Relaxed structures: R-3m KNdS2(10-14) on P63mc BeO(10-10)

2 cells of KNdS2(10-14) on 6 of BeO(10-10), with [1-210] along [1-210]; the film is strained by −0.1% and −3.3% in the plane and +1.0% along its normal. The learned potential PET-MAD placed the film on the substrate, for up to three pairs of terminations. DFT then relaxed up to 6 Å on each side of the interface, with the rest of the substrate held and the rest of the film rigid, and the same atoms of each slab alone.

The interface (84 Be, 12 K, 12 Nd, 84 O and 24 S atoms), relaxed in r2SCAN+rVV10:
216
Lattice="8.0661 0 0 0 8.7324 0 0 0 46.08" pbc="T T F"
O 2.688 2.743 6.789
O 5.376 2.743 6.789
O 8.065 2.743 6.789
O 2.688 7.109 6.789
O 5.376 7.109 6.789
O 8.065 7.109 6.789
Be 2.687 4.226 7.012
Be 5.376 4.226 7.012
Be 8.065 4.226 7.012
Be 2.687 8.592 7.012
Be 5.376 8.592 7.012
Be 8.065 8.592 7.012
Be 1.344 2.197 7.423
Be 4.032 2.197 7.423
Be 6.721 2.197 7.423
Be 1.344 6.563 7.423
Be 4.032 6.563 7.423
Be 6.721 6.563 7.423
O 1.342 0.538 7.489
O 4.031 0.538 7.489
O 6.72 0.538 7.489
O 1.342 4.905 7.489
O 4.031 4.905 7.489
O 6.72 4.905 7.489
O 1.343 2.722 9.082
O 4.032 2.722 9.082
O 6.721 2.722 9.082
Be 1.344 4.351 9.113
Be 4.033 4.351 9.113
Be 6.722 4.351 9.113
O 1.343 7.088 9.082
O 4.032 7.088 9.082
O 6.721 7.088 9.082
Be 1.344 8.717 9.113
Be 4.033 8.717 9.113
Be 6.722 8.717 9.113
O 0 0.537 9.84
O 2.689 0.537 9.84
O 5.377 0.537 9.84
Be 0 2.193 9.833
Be 2.688 2.193 9.833
Be 5.377 2.193 9.833
O 0 4.903 9.84
O 2.689 4.903 9.84
O 5.377 4.903 9.84
Be 0 6.559 9.833
Be 2.688 6.559 9.833
Be 5.377 6.559 9.833
Be 0 0 11.395
Be 2.689 0 11.395
Be 5.377 0 11.395
O 0 2.716 11.395
O 2.689 2.716 11.395
O 5.377 2.716 11.395
Be 0 4.366 11.395
Be 2.689 4.366 11.395
Be 5.377 4.366 11.395
O 0 7.082 11.395
O 2.689 7.082 11.395
O 5.377 7.082 11.395
O 1.344 0.533 12.171
O 4.033 0.533 12.171
O 6.722 0.533 12.171
Be 1.344 2.183 12.171
Be 4.033 2.183 12.171
Be 6.722 2.183 12.171
O 1.344 4.899 12.171
O 4.033 4.899 12.171
O 6.722 4.899 12.171
Be 1.344 6.549 12.171
Be 4.033 6.549 12.171
Be 6.722 6.549 12.171
Be 1.344 0 13.723
Be 4.033 0 13.723
Be 6.722 0 13.723
O 1.344 2.716 13.723
O 4.033 2.716 13.723
O 6.722 2.716 13.723
Be 1.344 4.366 13.723
Be 4.033 4.366 13.723
Be 6.722 4.366 13.723
O 1.344 7.082 13.723
O 4.033 7.082 13.723
O 6.722 7.082 13.723
O 0 0.533 14.499
O 2.689 0.533 14.499
O 5.377 0.533 14.499
Be 0 2.183 14.499
Be 2.689 2.183 14.499
Be 5.377 2.183 14.499
O 0 4.899 14.499
O 2.689 4.899 14.499
O 5.377 4.899 14.499
Be 0 6.549 14.499
Be 2.689 6.549 14.499
Be 5.377 6.549 14.499
Be 0 0 16.052
Be 2.689 0 16.052
Be 5.377 0 16.052
O 0 2.716 16.052
O 2.689 2.716 16.052
O 5.377 2.716 16.052
Be 0 4.366 16.052
Be 2.689 4.366 16.052
Be 5.377 4.366 16.052
O 0 7.082 16.052
O 2.689 7.082 16.052
O 5.377 7.082 16.052
O 1.344 0.533 16.828
O 4.033 0.533 16.828
O 6.722 0.533 16.828
Be 1.344 2.183 16.828
Be 4.033 2.183 16.828
Be 6.722 2.183 16.828
O 1.344 4.899 16.828
O 4.033 4.899 16.828
O 6.722 4.899 16.828
Be 1.344 6.549 16.828
Be 4.033 6.549 16.828
Be 6.722 6.549 16.828
Be 1.344 0.001 18.387
Be 4.032 0.001 18.379
Be 6.723 0 18.379
O 1.345 2.714 18.381
O 4.042 2.716 18.392
O 6.713 2.715 18.392
Be 1.344 4.377 18.385
Be 4.037 4.378 18.388
Be 6.718 4.377 18.388
O 1.345 7.086 18.375
O 4.044 7.087 18.391
O 6.71 7.086 18.391
O 5.378 0.535 19.137
Be 2.7 2.18 19.121
Be 8.055 2.18 19.12
O 2.691 4.901 19.131
O 5.378 4.898 19.146
O 8.063 4.902 19.131
Be 2.704 6.537 19.123
Be 8.051 6.538 19.122
O -0.001 0.539 19.159
O 2.689 0.538 19.159
Be 5.377 2.182 19.17
Be 5.377 6.531 19.194
O 0.004 2.715 20.713
O 2.684 2.715 20.714
O 0.008 7.097 20.692
O 2.68 7.097 20.693
Be 5.377 8.727 20.682
O 5.377 2.719 20.808
Be 2.707 4.392 20.757
Be 5.377 4.402 20.764
Be 8.048 4.392 20.757
O 5.378 7.088 20.817
Be 2.72 8.73 20.75
Be 8.035 8.73 20.75
Be 1.344 2.094 21.214
Be 1.344 6.428 21.192
O 4.071 0.557 21.442
O 6.684 0.557 21.442
Be 3.998 2.121 21.413
Be 6.757 2.122 21.411
O 1.344 4.931 21.394
O 4.032 4.913 21.43
O 6.722 4.913 21.429
O 1.344 0.57 21.484
Be 3.977 6.463 21.494
Be 6.779 6.463 21.493
Nd 5.382 0.229 23.613
S 3.394 7.002 23.671
S 7.37 7.002 23.67
K 5.382 4.613 23.804
Nd 1.349 0.185 23.879
S 3.362 2.26 23.877
S 7.403 2.26 23.878
K 1.35 4.634 23.939
S 5.384 0.327 26.551
S 1.351 0.319 26.674
Nd 3.386 2.276 26.788
Nd 7.382 2.276 26.788
K 3.395 6.656 26.828
K 7.373 6.656 26.827
S 1.351 4.248 27.013
S 5.384 4.252 26.996
S 3.369 2.229 29.649
S 7.402 2.229 29.649
Nd 1.35 4.271 29.837
Nd 5.383 4.271 29.837
K 1.351 8.639 29.837
K 5.384 8.639 29.837
S 3.365 6.317 30.028
S 7.398 6.317 30.028
S 1.353 4.22 32.694
S 5.386 4.22 32.694
K 3.367 1.898 32.881
K 7.4 1.898 32.881
Nd 3.367 6.263 32.881
Nd 7.4 6.263 32.881
S 1.348 8.309 33.072
S 5.381 8.309 33.072
S 3.368 6.338 35.811
S 7.401 6.338 35.811
K 1.352 3.995 35.98
K 5.385 3.995 35.98
Nd 1.35 8.333 35.997
Nd 5.383 8.333 35.997
S 3.365 1.639 36.111
S 7.398 1.639 36.111
Nd 3.367 1.793 38.933
Nd 7.4 1.793 38.933
S 1.355 8.479 38.885
S 5.388 8.479 38.885
K 3.372 6.055 39.127
K 7.405 6.055 39.127
S 1.352 3.676 39.2
S 5.385 3.676 39.2

The strained slab of R-3m KNdS2(10-14) alone (12 K, 12 Nd and 24 S atoms), relaxed in r2SCAN+rVV10:
48
Lattice="8.0661 0 0 0 8.7324 0 0 0 28.8" pbc="T T F"
S 7.407 7.114 6.649
K 1.357 4.682 6.659
K 5.391 4.681 6.655
S 3.374 7.114 6.651
Nd 1.357 0.229 6.99
Nd 5.39 0.229 6.99
S 3.374 2.239 6.967
S 7.407 2.239 6.967
S 1.357 0.378 9.727
S 5.39 0.378 9.727
Nd 3.373 2.387 9.819
Nd 7.406 2.386 9.819
K 3.373 6.704 9.835
K 7.406 6.704 9.833
S 1.357 4.339 10.006
S 5.39 4.339 10.006
S 3.375 2.346 12.688
S 7.408 2.346 12.688
K 1.356 0.024 12.876
K 5.389 0.024 12.876
Nd 1.356 4.389 12.876
Nd 5.389 4.389 12.876
S 3.371 6.435 13.067
S 7.404 6.435 13.067
S 1.358 4.337 15.733
S 5.391 4.337 15.733
K 3.373 2.015 15.92
K 7.406 2.015 15.92
Nd 3.373 6.38 15.921
Nd 7.406 6.38 15.921
S 1.354 8.426 16.111
S 5.387 8.426 16.111
S 3.374 6.455 18.85
S 7.407 6.455 18.85
K 1.358 4.112 19.02
K 5.391 4.112 19.02
Nd 1.356 8.45 19.036
Nd 5.389 8.45 19.036
S 3.371 1.756 19.15
S 7.404 1.756 19.15
S 1.361 8.596 21.924
S 5.394 8.596 21.924
Nd 3.373 1.91 21.973
Nd 7.406 1.91 21.973
S 1.358 3.793 22.239
S 5.391 3.793 22.239
K 3.378 6.172 22.166
K 7.411 6.172 22.166
